Relaxed point defects in Nb2Ru3Ge2 (R3m)

Each is one defect in a periodic cell, named by the atoms that it adds and removes. Nearby atoms may have rearranged, and its site needn't be the most stable one. Unless it was free, the lattice is the bulk crystal's, which may come from another functional.

One interstitial He atom (Ge16HeNb16Ru24), relaxed in r2SCAN with the lattice free:
57
Lattice="4.2929 7.4354 0 4.2929 -7.4354 0 0 19.8278 -13.945" pbc="T T T"
Ru 4.287 14.899 -13.08
Ru 2.143 18.619 -13.079
Ru 6.43 18.619 -13.079
Ru 4.287 22.331 -13.079
Ge 4.287 9.942 -12.129
Ge 2.143 13.662 -12.075
Ge 6.43 13.662 -12.075
Ge 4.287 17.374 -12.075
Ru 4.287 12.424 -11.395
Ru 2.143 16.137 -11.395
Ru 6.43 16.137 -11.395
Ru 4.287 19.856 -11.394
Nb 4.287 7.445 -10.389
Nb 2.124 11.191 -10.389
Nb 6.449 11.191 -10.389
Nb 4.287 14.899 -10.39
He 4.287 9.942 -9.603
Ge 4.287 12.451 -8.819
Ge 2.167 16.123 -8.819
Ge 6.407 16.123 -8.819
Ge 4.287 19.856 -8.817
Ru 4.287 7.461 -7.82
Ru 2.138 11.183 -7.82
Ru 6.435 11.183 -7.82
Ru 4.287 14.899 -7.818
Nb 4.287 9.942 -7.071
Nb 2.138 13.658 -7.103
Nb 6.436 13.658 -7.103
Nb 4.287 17.381 -7.103
Ru 4.287 4.985 -6.093
Ru 2.137 8.701 -6.095
Ru 6.436 8.701 -6.095
Ru 4.287 12.424 -6.095
Ge 4.287 0.028 -5.093
Ge 2.141 3.747 -5.096
Ge 6.432 3.747 -5.096
Ge 4.287 7.462 -5.096
Ru 4.287 2.506 -4.415
Ru 2.14 6.225 -4.415
Ru 6.434 6.225 -4.415
Ru 4.287 9.942 -4.41
Nb 4.287 -2.45 -3.408
Nb 2.141 1.267 -3.408
Nb 6.433 1.267 -3.408
Nb 4.287 4.985 -3.413
Ge 4.287 2.508 -1.854
Ge 2.141 6.224 -1.854
Ge 6.432 6.224 -1.854
Ge 4.287 9.942 -1.85
Ru 4.287 -2.45 -0.851
Ru 2.14 1.268 -0.851
Ru 6.433 1.268 -0.851
Ru 4.287 4.985 -0.86
Nb 4.287 0.028 -0.141
Nb 2.14 3.746 -0.137
Nb 6.434 3.746 -0.137
Nb 4.287 7.464 -0.137
